Relaxed crystal structures

Ba2AgTaO5 (P4/mmm), relaxed in r2SCAN:
{"group": "P4/mmm", "cell": {"a": 6.067, "c": 3.937}, "sites": [["Ba", "2e", 0, 0.5, 0.5], ["Ta", "1a", 0, 0, 0], ["Ag", "1c", 0.5, 0.5, 0], ["O", "1b", 0, 0, 0.5], ["O", "4j", 0.2314, 0.2314, 0]]}

Ba2AgTaO5 (Cmmm), relaxed in r2SCAN:
{"group": "Cmmm", "cell": {"a": 8.202, "b": 9.06, "c": 3.934}, "sites": [["Ba", "4f", 0.25, 0.25, 0.5], ["Ta", "2a", 0, 0, 0], ["Ag", "2b", 0.5, 0, 0], ["O", "2d", 0, 0, 0.5], ["O", "4g", 0.2423, 0, 0], ["O", "4i", 0, 0.2186, 0]]}

Ba2AgTaO5 (Cmcm), relaxed in r2SCAN:
{"group": "Cmcm", "cell": {"a": 9.244, "b": 8.056, "c": 7.845}, "sites": [["Ag", "4a", 0, 0, 0], ["Ba", "8g", 0.2438, 0.2484, 0.25], ["Ta", "4b", 0, 0.5, 0], ["O", "4c", 0, 0.544, 0.25], ["O", "8e", 0.2858, 0, 0], ["O", "8f", 0, 0.2569, 0.043]]}

Ba2AgO(PO4) (Pbcm), relaxed in r2SCAN:
{"group": "Pbcm", "cell": {"a": 7.055, "b": 7.558, "c": 11.64}, "sites": [["Ba", "4c", 0.6523, 0.25, 0], ["Ba", "4d", 0.1016, 0.475, 0.25], ["P", "4c", 0.1626, 0.25, 0], ["Ag", "4d", 0.5446, 0.4992, 0.25], ["O", "8e", 1.0329, 0.2055, 0.1029], ["O", "8e", 0.2909, 0.4069, 0.0338], ["O", "4d", 0.6261, 0.2318, 0.25]]}

Ba2CuO(PO4) (Pbcm), relaxed in r2SCAN:
{"group": "Pbcm", "cell": {"a": 7.103, "b": 7.271, "c": 11.759}, "sites": [["Ba", "4c", 0.6301, 0.25, 0], ["Ba", "4d", 0.1197, 0.4769, 0.25], ["P", "4c", 0.1423, 0.25, 0], ["Cu", "4d", 0.5331, 0.4804, 0.25], ["O", "8e", 0.0147, 0.2146, 0.1039], ["O", "8e", 0.2725, 0.4135, 0.0281], ["O", "4d", 0.5655, 0.2232, 0.25]]}

Ba4CuScHf2O9Te (P4/nmm), relaxed in r2SCAN:
{"group": "P4/nmm", "origin": 2, "cell": {"a": 4.191, "c": 33.97}, "sites": [["Cu", "2a", 0.75, 0.25, 0], ["Te", "2c", 0.25, 0.25, 0.0469], ["Ba", "2c", 0.75, 0.75, 0.1006], ["O", "4f", 0.75, 0.25, 0.151], ["Sc", "2c", 0.25, 0.25, 0.1593], ["O", "2c", 0.25, 0.25, 0.2174], ["Ba", "2c", 0.75, 0.75, 0.2157], ["Hf", "2c", 0.25, 0.25, 0.2788], ["O", "4f", 0.75, 0.25, 0.2784], ["Ba", "2c", 0.75, 0.75, 0.3392], ["O", "2c", 0.25, 0.25, 0.3399], ["Hf", "2c", 0.25, 0.25, 0.4021], ["O", "4f", 0.75, 0.25, 0.4013], ["Ba", "2c", 0.75, 0.75, 0.4589], ["O", "2c", 0.25, 0.25, 0.4631]]}

Ba4CuScHf2O9Se (P4/nmm), relaxed in r2SCAN:
{"group": "P4/nmm", "origin": 2, "cell": {"a": 4.174, "c": 33.223}, "sites": [["Cu", "2a", 0.75, 0.25, 0], ["Se", "2c", 0.25, 0.25, 0.0424], ["Ba", "2c", 0.75, 0.75, 0.0907], ["O", "4f", 0.75, 0.25, 0.1423], ["Sc", "2c", 0.25, 0.25, 0.1508], ["O", "2c", 0.25, 0.25, 0.2104], ["Ba", "2c", 0.75, 0.75, 0.2086], ["Hf", "2c", 0.25, 0.25, 0.2732], ["O", "4f", 0.75, 0.25, 0.2729], ["Ba", "2c", 0.75, 0.75, 0.3352], ["O", "2c", 0.25, 0.25, 0.3359], ["Hf", "2c", 0.25, 0.25, 0.3996], ["O", "4f", 0.75, 0.25, 0.3988], ["Ba", "2c", 0.75, 0.75, 0.458], ["O", "2c", 0.25, 0.25, 0.4621]]}
